Relaxed structures from a DFT study of K on Ga's site in GaN (P63mc)

They can include metastable forms and reference structures, such as a clean host or a free molecule. Learned potentials proposed many of the starting structures, and made any amorphous part.

A periodic cell (Ga149KN150, net moment 2 μB), relaxed in r2SCAN:
300
Lattice="15.919 0 0 -7.9595 13.7863 0 0 0 15.5531" pbc="T T T"
Ga -0.002 1.835 0.008
Ga 3.183 1.835 0.008
Ga 6.368 1.84 0.004
Ga 9.55 1.839 0.003
Ga 12.732 1.84 0.004
Ga -1.59 4.598 0.01
Ga 1.591 4.602 0.043
Ga 4.771 4.598 0.01
Ga 7.959 4.595 0.004
Ga 11.142 4.595 0.004
Ga -3.189 7.355 0.008
Ga 0.004 7.351 0.043
Ga 3.177 7.351 0.043
Ga 6.37 7.355 0.008
Ga 9.55 7.355 0.008
Ga -4.778 10.111 0.001
Ga -1.597 10.114 0.008
Ga 1.591 10.107 0.01
Ga 4.778 10.114 0.008
Ga 7.959 10.111 0.001
Ga -6.369 12.867 0.001
Ga -3.187 12.868 0.008
Ga 0 12.869 0.004
Ga 3.181 12.869 0.004
Ga 6.368 12.868 0.008
N -0.005 1.832 1.959
N 3.186 1.832 1.959
N 6.368 1.839 1.955
N 9.55 1.839 1.955
N 12.732 1.839 1.955
N -1.593 4.597 1.963
N 1.591 4.558 2.004
N 4.774 4.597 1.963
N 7.96 4.596 1.955
N 11.141 4.596 1.955
N -3.193 7.354 1.959
N -0.034 7.373 2.005
N 3.215 7.373 2.005
N 6.374 7.354 1.959
N 9.55 7.355 1.957
N -4.779 10.112 1.953
N -1.598 10.117 1.959
N 1.591 10.111 1.963
N 4.779 10.117 1.959
N 7.96 10.112 1.953
N -6.369 12.867 1.953
N -3.187 12.868 1.957
N -0.001 12.87 1.955
N 3.182 12.87 1.955
N 6.368 12.868 1.957
Ga 1.591 6.435 2.547
Ga 1.591 0.918 2.593
Ga 4.777 0.918 2.594
Ga 7.959 0.921 2.594
Ga 11.141 0.921 2.594
Ga 14.323 0.918 2.594
Ga -0.004 3.668 2.611
Ga 3.185 3.668 2.611
Ga 6.367 3.677 2.592
Ga 9.55 3.676 2.594
Ga 12.733 3.677 2.592
Ga -1.603 6.437 2.611
Ga 4.784 6.437 2.611
Ga 7.961 6.434 2.594
Ga 11.139 6.434 2.594
Ga -3.187 9.193 2.593
Ga -0.008 9.199 2.611
Ga 3.189 9.199 2.611
Ga 6.368 9.193 2.593
Ga 9.55 9.193 2.593
Ga -4.778 11.949 2.593
Ga 7.959 11.949 2.593
Ga -1.594 11.952 2.594
Ga 1.591 11.951 2.592
Ga 4.775 11.952 2.594
N 1.591 0.917 4.544
N 4.777 0.919 4.546
N 7.959 0.921 4.546
N 11.141 0.921 4.546
N 14.323 0.919 4.546
N 6.372 3.674 4.543
N 9.55 3.676 4.546
N 12.728 3.674 4.543
N 1.591 6.435 4.534
N 7.961 6.433 4.546
N 11.139 6.433 4.546
N -3.188 9.194 4.544
N 6.369 9.194 4.544
N 9.55 9.193 4.546
N -4.778 11.949 4.546
N 7.959 11.949 4.546
N -1.593 11.952 4.546
N 1.591 11.956 4.543
N 4.774 11.952 4.546
N -0.006 3.672 4.562
N 3.187 3.672 4.562
N -1.6 6.433 4.562
N 4.781 6.433 4.562
N -0.003 9.199 4.562
N 3.184 9.199 4.562
Ga -0.002 1.833 5.183
Ga 3.183 1.833 5.183
Ga 6.368 1.839 5.184
Ga 9.55 1.839 5.185
Ga 12.732 1.839 5.184
Ga -1.601 4.592 5.181
Ga 1.591 4.604 5.178
Ga 4.782 4.592 5.181
Ga 7.96 4.596 5.184
Ga 11.141 4.596 5.184
Ga -3.191 7.357 5.183
Ga 0.005 7.35 5.178
Ga 3.176 7.35 5.178
Ga 6.372 7.357 5.183
Ga 9.55 7.354 5.183
Ga -4.778 10.112 5.185
Ga -1.599 10.115 5.183
Ga 1.591 10.12 5.181
Ga 4.78 10.115 5.183
Ga 7.959 10.112 5.185
Ga -6.369 12.867 5.185
Ga -3.186 12.868 5.183
Ga -0.001 12.87 5.184
Ga 3.182 12.87 5.184
Ga 6.367 12.868 5.183
N -0.002 1.829 7.132
N 3.183 1.829 7.132
N 6.368 1.838 7.137
N 9.55 1.839 7.138
N 12.732 1.838 7.137
N -1.603 4.591 7.127
N 1.591 4.599 7.145
N 4.784 4.591 7.127
N 7.96 4.596 7.137
N 11.14 4.596 7.137
N -3.194 7.359 7.132
N 0.001 7.352 7.145
N 3.18 7.352 7.145
N 6.375 7.359 7.132
N 9.55 7.355 7.135
N -4.779 10.112 7.138
N -1.602 10.116 7.132
N 1.591 10.123 7.127
N 4.783 10.116 7.132
N 7.96 10.112 7.138
N -6.369 12.867 7.138
N -3.186 12.868 7.135
N -0.002 12.87 7.137
N 3.183 12.87 7.137
N 6.367 12.868 7.135
Ga -0.013 3.669 7.749
Ga 3.194 3.669 7.749
Ga -1.607 6.429 7.749
Ga 4.788 6.429 7.749
Ga -0.003 9.206 7.749
Ga 3.184 9.206 7.749
Ga 1.591 0.917 7.776
Ga 4.777 0.918 7.773
Ga 7.959 0.92 7.776
Ga 11.141 0.92 7.776
Ga 14.323 0.918 7.773
Ga 6.371 3.675 7.776
Ga 9.55 3.677 7.776
Ga 12.729 3.675 7.776
Ga 1.591 6.435 7.791
Ga 7.962 6.434 7.773
Ga 11.138 6.434 7.773
Ga -3.188 9.193 7.776
Ga 6.369 9.193 7.776
Ga 9.55 9.192 7.775
Ga -4.777 11.949 7.775
Ga 7.958 11.949 7.775
Ga -1.594 11.953 7.773
Ga 1.591 11.955 7.776
Ga 4.775 11.953 7.773
N 1.591 0.92 9.73
N 4.781 0.916 9.725
N 7.96 0.921 9.729
N 11.141 0.921 9.729
N 14.319 0.916 9.725
N -0.028 3.66 9.693
N 3.209 3.66 9.693
N 6.372 3.674 9.731
N 9.55 3.676 9.729
N 12.728 3.674 9.731
N -1.622 6.421 9.693
N 4.803 6.421 9.693
N 7.965 6.431 9.725
N 11.135 6.431 9.725
N -3.185 9.192 9.73
N -0.004 9.224 9.693
N 3.185 9.224 9.693
N 6.366 9.192 9.73
N 9.55 9.192 9.729
N -4.777 11.949 9.729
N 7.958 11.949 9.729
N -1.594 11.957 9.725
N 1.591 11.956 9.731
N 4.775 11.957 9.725
N 1.591 6.435 9.799
Ga 1.59 4.527 10.3
Ga -0.061 7.388 10.298
Ga 3.242 7.389 10.298
Ga -0.009 1.829 10.364
Ga 3.19 1.829 10.364
Ga 6.368 1.837 10.368
Ga 9.55 1.839 10.367
Ga 12.732 1.837 10.368
Ga -1.597 4.594 10.357
Ga 4.778 4.595 10.357
Ga 7.961 4.596 10.368
Ga 11.139 4.596 10.368
Ga -3.198 7.352 10.364
Ga 6.379 7.352 10.364
Ga 9.55 7.354 10.366
Ga -4.779 10.112 10.368
Ga -1.598 10.123 10.364
Ga 1.591 10.115 10.357
Ga 4.779 10.123 10.364
Ga 7.96 10.112 10.368
Ga -6.369 12.867 10.368
Ga -3.185 12.868 10.366
Ga -0.002 12.871 10.368
Ga 3.183 12.871 10.368
Ga 6.366 12.868 10.366
N 1.59 4.149 12.178
N -0.39 7.578 12.178
N 3.571 7.578 12.178
N -0.028 1.78 12.317
N 3.209 1.78 12.317
N 6.371 1.838 12.323
N 9.55 1.839 12.32
N 12.729 1.838 12.323
N -1.591 4.598 12.319
N 4.772 4.598 12.319
N 7.962 4.593 12.323
N 11.138 4.593 12.323
N -3.249 7.36 12.317
N 6.43 7.36 12.317
N 9.55 7.358 12.318
N -4.784 10.115 12.321
N 1.591 10.108 12.319
N 7.965 10.115 12.321
N -1.631 10.163 12.317
N 4.812 10.164 12.317
N -6.369 12.86 12.321
N -3.189 12.866 12.318
N 0 12.873 12.323
N 3.182 12.873 12.323
N 6.37 12.866 12.318
K 1.591 6.435 12.789
Ga 1.591 0.907 12.959
Ga 4.794 0.9 12.97
Ga 7.963 0.923 12.963
Ga 11.137 0.923 12.963
Ga 14.306 0.9 12.97
Ga -0.046 3.605 12.98
Ga 3.227 3.605 12.98
Ga 6.373 3.673 12.963
Ga 9.55 3.671 12.963
Ga 12.727 3.673 12.963
Ga -1.679 6.431 12.98
Ga 4.86 6.431 12.98
Ga 7.986 6.428 12.97
Ga 11.115 6.428 12.97
Ga -3.196 9.198 12.959
Ga 6.377 9.198 12.959
Ga 9.55 9.193 12.962
Ga -0.041 9.268 12.98
Ga 3.222 9.268 12.98
Ga -4.778 11.948 12.962
Ga 7.959 11.949 12.962
Ga -1.601 11.977 12.97
Ga 1.591 11.957 12.963
Ga 4.782 11.977 12.97
N 1.591 0.919 14.914
N 4.778 0.917 14.92
N 7.959 0.921 14.915
N 11.141 0.921 14.915
N 14.322 0.917 14.92
N -0.004 3.671 14.921
N 3.185 3.671 14.921
N 6.365 3.678 14.916
N 9.55 3.676 14.915
N 12.735 3.678 14.916
N -1.6 6.436 14.921
N 4.781 6.436 14.921
N 7.963 6.433 14.92
N 11.137 6.433 14.92
N -3.186 9.192 14.914
N -0.006 9.197 14.921
N 3.187 9.197 14.921
N 6.367 9.192 14.914
N 9.55 9.191 14.915
N -4.776 11.95 14.915
N 1.591 11.948 14.916
N 7.957 11.95 14.915
N -1.594 11.954 14.92
N 4.775 11.954 14.92
N 1.591 6.435 15.222

A periodic cell (Ga149KN150, charge -1, net moment 1 μB), relaxed in r2SCAN:
300
Lattice="15.919 0 0 -7.9595 13.7863 0 0 0 15.5531" pbc="T T T"
Ga 0.002 1.845 -0.001
Ga 3.186 1.843 0.003
Ga 6.369 1.839 0.002
Ga 9.548 1.838 0
Ga 12.735 1.841 0
Ga -1.592 4.596 0.002
Ga 1.588 4.602 0.01
Ga 4.779 4.598 0.007
Ga 7.958 4.593 0
Ga 11.142 4.595 -0.001
Ga -3.184 7.353 0.002
Ga 9.553 7.351 0
Ga -4.769 10.109 -0.001
Ga -1.589 10.104 0.01
Ga -6.361 12.871 0
Ga -3.179 12.867 0.003
Ga 0.004 12.869 0.007
N 3.175 6.979 1.826
N 1.264 10.289 1.826
N 5.23 10.373 1.772
N -0.01 7.347 1.95
N 6.361 7.355 1.949
N 8.031 10.121 1.944
N 3.182 12.861 1.949
N 6.413 12.924 1.944
N 0.001 1.834 1.95
N 3.184 1.833 1.954
N 6.365 1.837 1.952
N 9.551 1.844 1.954
N 12.73 1.84 1.955
N 1.552 4.534 1.955
N 4.812 4.533 1.954
N -1.604 4.59 1.955
N 7.964 4.592 1.954
N 11.14 4.594 1.952
N -3.195 7.346 1.955
N 9.55 7.348 1.955
N -4.779 10.114 1.95
N -1.666 10.107 1.955
N -6.357 12.874 1.952
N -3.189 12.871 1.954
N -0.037 12.93 1.954
K 3.319 9.269 2.523
Ga 1.595 0.924 2.591
Ga 4.776 0.92 2.59
Ga 7.949 0.941 2.599
Ga 11.135 0.919 2.591
Ga 14.335 0.951 2.599
Ga -0.018 3.661 2.598
Ga 3.18 3.679 2.581
Ga 6.38 3.657 2.599
Ga 9.553 3.678 2.594
Ga 12.728 3.678 2.594
Ga -1.593 6.434 2.591
Ga 1.583 6.392 2.583
Ga 4.764 6.377 2.584
Ga 7.955 6.427 2.591
Ga 11.141 6.427 2.594
Ga -3.207 9.184 2.598
Ga -0.041 9.205 2.583
Ga 6.478 9.175 2.607
Ga 9.583 9.182 2.599
Ga -4.77 11.949 2.591
Ga -1.592 11.944 2.581
Ga 1.537 11.967 2.584
Ga 7.977 11.959 2.589
Ga 4.817 12.052 2.607
N 1.589 0.919 4.546
N 4.775 0.919 4.546
N 11.141 0.916 4.546
N 3.181 3.675 4.543
N 9.55 3.676 4.547
N 12.73 3.675 4.547
N -1.597 6.431 4.547
N 1.584 6.424 4.549
N 4.774 6.426 4.547
N 7.955 6.434 4.546
N 11.139 6.43 4.547
N -0.013 9.189 4.549
N 6.369 9.193 4.547
N -4.778 11.947 4.546
N -1.595 11.947 4.543
N 4.778 11.949 4.547
N 7.959 11.948 4.544
N 1.584 11.951 4.547
N 7.957 0.925 4.553
N 14.325 0.922 4.55
N -0.01 3.669 4.553
N 6.371 3.672 4.553
N -3.196 9.186 4.553
N 9.552 9.188 4.55
N 3.179 9.188 4.944
Ga -0.001 1.838 5.19
Ga 3.183 1.84 5.181
Ga 6.365 1.837 5.19
Ga 9.549 1.837 5.186
Ga 12.73 1.837 5.186
Ga -1.596 4.596 5.185
Ga 1.587 4.595 5.183
Ga 4.774 4.594 5.184
Ga 7.957 4.595 5.186
Ga 11.14 4.594 5.187
Ga -3.186 7.35 5.185
Ga 3.175 7.342 5.225
Ga 6.353 7.349 5.187
Ga 9.547 7.349 5.186
Ga 0.004 7.355 5.182
Ga -4.777 10.11 5.19
Ga -1.595 10.106 5.183
Ga 1.578 10.108 5.225
Ga 4.774 10.11 5.246
Ga 7.961 10.111 5.191
Ga -6.366 12.868 5.183
Ga -3.182 12.866 5.181
Ga -0.003 12.867 5.184
Ga 3.173 12.857 5.187
Ga 6.369 12.869 5.191
N 0 1.836 7.141
N 3.182 1.836 7.136
N 6.365 1.837 7.142
N 9.55 1.84 7.139
N 12.733 1.839 7.138
N -1.596 4.593 7.139
N 1.585 4.585 7.14
N 4.779 4.586 7.14
N 7.96 4.594 7.139
N 11.141 4.595 7.14
N -3.189 7.351 7.139
N -0.003 7.351 7.144
N 6.365 7.353 7.144
N 9.551 7.351 7.138
N -4.778 10.111 7.141
N -1.605 10.11 7.14
N 7.967 10.11 7.142
N -6.367 12.868 7.137
N -3.187 12.868 7.136
N -0.007 12.875 7.14
N 3.183 12.866 7.144
N 6.371 12.874 7.142
N 3.181 7.302 7.194
N 1.547 10.134 7.194
N 4.817 10.134 7.2
Ga 3.178 9.188 7.704
Ga 1.593 0.919 7.776
Ga 4.773 0.918 7.776
Ga 7.956 0.921 7.777
Ga 11.141 0.918 7.774
Ga 14.327 0.923 7.777
Ga -0.003 3.674 7.776
Ga 3.182 3.675 7.773
Ga 6.367 3.673 7.777
Ga 9.55 3.676 7.778
Ga 12.733 3.676 7.777
Ga -1.594 6.433 7.773
Ga 1.584 6.421 7.793
Ga 4.776 6.421 7.794
Ga 7.957 6.433 7.774
Ga 11.142 6.432 7.777
Ga -3.188 9.19 7.776
Ga -0.015 9.191 7.793
Ga 6.379 9.19 7.799
Ga 9.554 9.189 7.777
Ga -4.776 11.949 7.776
Ga -1.594 11.948 7.773
Ga 7.961 11.949 7.776
Ga 1.581 11.955 7.794
Ga 4.78 11.959 7.799
N 1.592 0.919 9.73
N 4.774 0.919 9.73
N 7.958 0.922 9.73
N 11.142 0.926 9.726
N 14.327 0.923 9.729
N -0.004 3.675 9.729
N 3.183 3.673 9.727
N 6.369 3.675 9.73
N 9.551 3.677 9.731
N 12.733 3.677 9.73
N -1.599 6.43 9.726
N 1.584 6.427 9.744
N 4.782 6.427 9.745
N 7.964 6.43 9.726
N 11.142 6.432 9.73
N -3.187 9.189 9.729
N -0.01 9.188 9.744
N 3.183 9.191 9.704
N 6.376 9.188 9.748
N 9.554 9.189 9.729
N -4.776 11.949 9.73
N -1.595 11.949 9.727
N 1.589 11.957 9.745
N 4.777 11.958 9.748
N 7.963 11.95 9.727
Ga 0 1.84 10.368
Ga 3.184 1.839 10.37
Ga 6.367 1.838 10.369
Ga 9.55 1.839 10.369
Ga 12.734 1.84 10.368
Ga -1.594 4.595 10.368
Ga 1.591 4.591 10.369
Ga 4.775 4.59 10.369
Ga 7.959 4.594 10.369
Ga 11.142 4.595 10.37
Ga -0.008 7.348 10.367
Ga 6.373 7.346 10.366
Ga -3.185 7.352 10.368
Ga 3.182 7.362 10.356
Ga 9.552 7.351 10.368
Ga -4.774 10.11 10.368
Ga -1.597 10.112 10.369
Ga 1.599 10.104 10.356
Ga 4.765 10.104 10.357
Ga 7.966 10.113 10.367
Ga -6.365 12.869 10.369
Ga -3.183 12.868 10.37
Ga -0.006 12.869 10.369
Ga 3.181 12.876 10.366
Ga 6.373 12.872 10.367
N 0.002 1.84 12.32
N 3.185 1.839 12.323
N 6.367 1.838 12.32
N 9.551 1.84 12.321
N 12.735 1.84 12.32
N -1.594 4.595 12.32
N 1.592 4.587 12.315
N 4.775 4.587 12.316
N 7.96 4.595 12.321
N 11.143 4.595 12.322
N -0.01 7.347 12.309
N 6.377 7.346 12.31
N -3.186 7.352 12.32
N 3.183 7.357 12.318
N 9.553 7.352 12.32
N -4.773 10.112 12.32
N -1.599 10.115 12.315
N 1.595 10.108 12.318
N 4.775 10.11 12.322
N 7.972 10.117 12.315
N -6.364 12.87 12.322
N -3.183 12.868 12.323
N -0.008 12.871 12.316
N 3.183 12.879 12.31
N 6.379 12.876 12.315
Ga 1.584 6.431 12.942
Ga 4.78 6.43 12.943
Ga -0.007 9.186 12.942
Ga 6.381 9.185 12.927
Ga 1.591 11.954 12.943
Ga 4.777 11.964 12.927
Ga 1.594 0.922 12.962
Ga 4.776 0.92 12.963
Ga 7.958 0.919 12.962
Ga 11.142 0.923 12.963
Ga 14.329 0.926 12.958
Ga 0 3.679 12.962
Ga 3.183 3.678 12.966
Ga 6.367 3.676 12.962
Ga 9.55 3.676 12.962
Ga 12.735 3.678 12.962
Ga -1.593 6.433 12.964
Ga 7.962 6.431 12.963
Ga 11.144 6.434 12.962
Ga -3.182 9.191 12.962
Ga 3.181 9.19 12.98
Ga 9.558 9.19 12.958
Ga -4.773 11.949 12.962
Ga -1.591 11.947 12.966
Ga 7.964 11.951 12.959
N 1.593 0.922 14.914
N 4.776 0.92 14.914
N 7.959 0.924 14.91
N 11.144 0.926 14.915
N 14.33 0.931 14.908
N -0.004 3.676 14.91
N 3.183 3.68 14.917
N 6.371 3.674 14.91
N 9.552 3.677 14.914
N 12.733 3.677 14.914
N -1.6 6.43 14.914
N 1.567 6.423 14.874
N 4.8 6.422 14.877
N 7.965 6.431 14.915
N 11.143 6.432 14.914
N -3.186 9.188 14.91
N -0.023 9.175 14.874
N 6.404 9.18 14.87
N 9.563 9.188 14.908
N -4.773 11.948 14.914
N -1.589 11.946 14.917
N 1.593 11.975 14.877
N 4.784 11.986 14.87
N 7.964 11.951 14.913
N 3.194 9.197 14.961
Ga 4.827 10.14 15.445
Ga 3.18 7.296 15.542
Ga 0.001 7.354 15.548
Ga 6.364 7.351 15.54
Ga 1.54 10.136 15.542
Ga 7.976 10.11 15.542
Ga 3.18 12.866 15.54
Ga 6.375 12.882 15.542

A periodic cell (Ga149KN150, charge -2), relaxed in r2SCAN:
300
Lattice="15.919 0 0 -7.9595 13.7863 0 0 0 15.5531" pbc="T T T"
Ga -0.003 1.839 0.003
Ga 3.183 1.842 0.005
Ga 6.369 1.839 0.003
Ga 9.55 1.837 0.002
Ga 12.735 1.837 0.002
Ga -1.591 4.595 0.002
Ga 1.589 4.604 0.009
Ga 4.777 4.604 0.009
Ga 7.958 4.595 0.002
Ga 11.143 4.596 -0.001
Ga -3.184 7.354 0.002
Ga 9.55 7.354 0.002
Ga -4.776 10.108 0.003
Ga -1.586 10.104 0.009
Ga 7.953 10.104 0.009
Ga -6.371 12.866 0.005
Ga -3.182 12.866 0.005
Ga 0.008 12.865 0.009
Ga 6.358 12.865 0.009
N 3.183 6.939 1.797
N 1.233 10.317 1.797
N 5.133 10.317 1.797
N -0.003 7.351 1.947
N 6.37 7.351 1.947
N 3.183 12.87 1.947
N 0.001 1.837 1.952
N 3.183 1.831 1.955
N 6.366 1.837 1.952
N 9.554 1.848 1.956
N 12.732 1.848 1.956
N 1.549 4.526 1.954
N 4.817 4.526 1.954
N -1.602 4.593 1.956
N 7.968 4.593 1.956
N 11.143 4.596 1.952
N -3.191 7.346 1.956
N 9.557 7.346 1.956
N -4.776 10.112 1.952
N -1.674 10.108 1.954
N 8.041 10.108 1.954
N -6.362 12.871 1.955
N -3.191 12.871 1.955
N -0.04 12.939 1.954
N 6.406 12.939 1.954
Ga 1.59 0.92 2.589
Ga 4.776 0.92 2.589
Ga 7.951 0.944 2.597
Ga 11.143 0.912 2.588
Ga 14.334 0.944 2.597
Ga -0.019 3.657 2.597
Ga 3.183 3.681 2.577
Ga 6.385 3.657 2.597
Ga 9.556 3.679 2.593
Ga 12.73 3.679 2.593
Ga -1.586 6.437 2.588
Ga 1.593 6.383 2.569
Ga 4.774 6.383 2.569
Ga 7.953 6.437 2.588
Ga 11.143 6.428 2.593
Ga -3.21 9.185 2.597
Ga -0.044 9.218 2.569
K 3.183 9.191 2.649
Ga 6.41 9.218 2.569
Ga 9.576 9.185 2.597
Ga -4.776 11.947 2.589
Ga -1.589 11.946 2.577
Ga 7.955 11.946 2.577
Ga 1.547 11.972 2.569
Ga 4.82 11.972 2.569
N 1.59 0.92 4.546
N 4.776 0.92 4.546
N 11.143 0.919 4.547
N 3.183 3.676 4.542
N 9.553 3.678 4.548
N 12.732 3.678 4.548
N -1.592 6.434 4.547
N 1.59 6.428 4.542
N 4.776 6.428 4.542
N 7.959 6.434 4.547
N 11.143 6.431 4.548
N -0.006 9.193 4.542
N 6.373 9.193 4.542
N -4.776 11.947 4.546
N -1.593 11.948 4.542
N 7.959 11.948 4.542
N 1.587 11.952 4.542
N 4.78 11.952 4.542
N 7.959 0.928 4.553
N 14.327 0.928 4.553
N -0.009 3.672 4.553
N 6.375 3.672 4.553
N -3.192 9.186 4.553
N 9.559 9.186 4.553
N 3.183 9.191 5.087
Ga -0.001 1.838 5.189
Ga 3.183 1.841 5.178
Ga 6.367 1.838 5.189
Ga 9.553 1.838 5.184
Ga 12.732 1.838 5.184
Ga -1.593 4.598 5.184
Ga 1.589 4.597 5.178
Ga 4.777 4.597 5.178
Ga 7.96 4.598 5.184
Ga 11.143 4.596 5.186
Ga 3.183 7.328 5.244
Ga -3.183 7.351 5.184
Ga 0.01 7.359 5.176
Ga 6.356 7.359 5.176
Ga 9.549 7.351 5.184
Ga -4.776 10.11 5.189
Ga -1.593 10.107 5.178
Ga 1.57 10.122 5.244
Ga 4.796 10.122 5.244
Ga 7.959 10.107 5.178
Ga -6.371 12.866 5.178
Ga -3.182 12.866 5.178
Ga 0.002 12.869 5.178
Ga 3.183 12.855 5.176
Ga 6.364 12.869 5.178
N 0.002 1.837 7.142
N 3.183 1.836 7.135
N 6.365 1.837 7.142
N 9.551 1.841 7.139
N 12.734 1.841 7.139
N -1.595 4.594 7.139
N 1.584 4.582 7.137
N 4.782 4.582 7.137
N 7.962 4.594 7.139
N 11.143 4.596 7.14
N -3.187 7.351 7.139
N -0.001 7.353 7.141
N 6.367 7.353 7.141
N 9.553 7.351 7.139
N -4.776 10.113 7.142
N -1.607 10.111 7.137
N 7.974 10.111 7.137
N -6.366 12.869 7.135
N -3.187 12.869 7.135
N -0.009 12.88 7.137
N 3.183 12.868 7.141
N 6.375 12.88 7.137
N 3.183 7.279 7.207
N 1.528 10.147 7.207
N 4.839 10.147 7.207
Ga 3.183 9.191 7.642
Ga 1.593 0.918 7.775
Ga 4.773 0.918 7.775
Ga 7.957 0.923 7.775
Ga 11.143 0.918 7.772
Ga 14.328 0.923 7.775
Ga -0.003 3.673 7.775
Ga 3.183 3.676 7.771
Ga 6.369 3.673 7.775
Ga 9.551 3.677 7.778
Ga 12.734 3.677 7.778
Ga -1.592 6.434 7.772
Ga 1.582 6.417 7.797
Ga 4.784 6.417 7.797
Ga 7.958 6.434 7.772
Ga 11.143 6.433 7.778
Ga -3.188 9.191 7.775
Ga -0.02 9.191 7.797
Ga 6.386 9.191 7.797
Ga 9.555 9.191 7.775
Ga -1.593 11.949 7.771
Ga 7.959 11.949 7.771
Ga -4.776 11.95 7.775
Ga 1.581 11.965 7.797
Ga 4.785 11.965 7.797
N 1.592 0.919 9.73
N 4.774 0.919 9.73
N 7.958 0.923 9.728
N 11.143 0.928 9.724
N 14.327 0.923 9.728
N -0.004 3.674 9.728
N 3.183 3.673 9.725
N 6.37 3.674 9.728
N 9.552 3.677 9.731
N 12.734 3.677 9.731
N -1.6 6.429 9.724
N 1.581 6.425 9.745
N 4.786 6.425 9.745
N 7.966 6.429 9.724
N 11.143 6.433 9.731
N -3.188 9.19 9.728
N -0.014 9.186 9.745
N 3.183 9.191 9.676
N 6.38 9.186 9.745
N 9.554 9.19 9.728
N -4.776 11.949 9.73
N -1.596 11.95 9.725
N 1.589 11.962 9.745
N 4.777 11.962 9.745
N 7.962 11.95 9.725
Ga 3.183 7.369 10.344
Ga 1.605 10.102 10.344
Ga 4.761 10.102 10.344
Ga -0.001 1.838 10.37
Ga 3.183 1.839 10.371
Ga 6.367 1.838 10.37
Ga 9.551 1.839 10.369
Ga 12.734 1.839 10.369
Ga -1.593 4.595 10.369
Ga 1.591 4.59 10.37
Ga 4.775 4.59 10.37
Ga 7.959 4.595 10.369
Ga 11.143 4.596 10.371
Ga -0.008 7.348 10.367
Ga 6.375 7.348 10.367
Ga -3.185 7.353 10.369
Ga 9.551 7.353 10.369
Ga -4.776 10.11 10.37
Ga -1.597 10.113 10.37
Ga 7.963 10.113 10.37
Ga -6.369 12.867 10.371
Ga -3.184 12.867 10.371
Ga -0.005 12.87 10.37
Ga 3.183 12.876 10.367
Ga 6.372 12.87 10.37
N 0 1.838 12.32
N 3.183 1.837 12.323
N 6.366 1.838 12.32
N 9.55 1.84 12.32
N 12.735 1.84 12.32
N -1.594 4.594 12.32
N 1.592 4.584 12.315
N 4.775 4.584 12.315
N 7.96 4.594 12.32
N 11.143 4.596 12.323
N -0.012 7.346 12.306
N 6.378 7.346 12.306
N -3.186 7.352 12.32
N 3.183 7.355 12.305
N 9.552 7.352 12.32
N -4.776 10.111 12.32
N -1.602 10.116 12.315
N 1.593 10.109 12.305
N 4.773 10.109 12.305
N 7.968 10.116 12.315
N -6.367 12.868 12.323
N -3.186 12.868 12.323
N -0.011 12.873 12.315
N 3.183 12.88 12.306
N 6.377 12.873 12.315
Ga 1.586 6.432 12.938
Ga 4.78 6.432 12.938
Ga -0.005 9.188 12.938
Ga 6.371 9.188 12.938
Ga 1.592 11.953 12.938
Ga 4.774 11.953 12.938
Ga 1.591 0.919 12.964
Ga 4.775 0.919 12.964
Ga 7.958 0.918 12.964
Ga 11.143 0.919 12.965
Ga 14.327 0.918 12.964
Ga 0 3.676 12.964
Ga 3.183 3.678 12.968
Ga 6.366 3.676 12.964
Ga 9.55 3.676 12.964
Ga 12.736 3.676 12.964
Ga -1.593 6.434 12.965
Ga 7.959 6.434 12.965
Ga 11.143 6.435 12.964
Ga -3.184 9.192 12.964
Ga 3.183 9.191 12.978
Ga 9.55 9.192 12.964
Ga -4.776 11.948 12.964
Ga -1.592 11.948 12.968
Ga 7.958 11.948 12.968
N 1.591 0.919 14.915
N 4.775 0.919 14.915
N 7.958 0.924 14.911
N 11.143 0.928 14.914
N 14.327 0.924 14.911
N -0.005 3.673 14.911
N 3.183 3.678 14.917
N 6.371 3.673 14.911
N 9.552 3.677 14.914
N 12.734 3.677 14.914
N -1.6 6.429 14.914
N 1.564 6.419 14.867
N 4.802 6.419 14.867
N 7.967 6.429 14.914
N 11.143 6.433 14.914
N -3.189 9.189 14.911
N -0.027 9.175 14.867
N 3.183 9.191 14.935
N 6.393 9.175 14.867
N 9.555 9.189 14.911
N -4.776 11.948 14.915
N -1.591 11.947 14.917
N 7.958 11.947 14.917
N 1.592 11.979 14.867
N 4.774 11.979 14.867
Ga 3.183 7.308 15.532
Ga 0.005 7.356 15.542
Ga 6.361 7.356 15.542
Ga 1.552 10.133 15.532
Ga 4.814 10.133 15.532
Ga 3.183 12.86 15.542
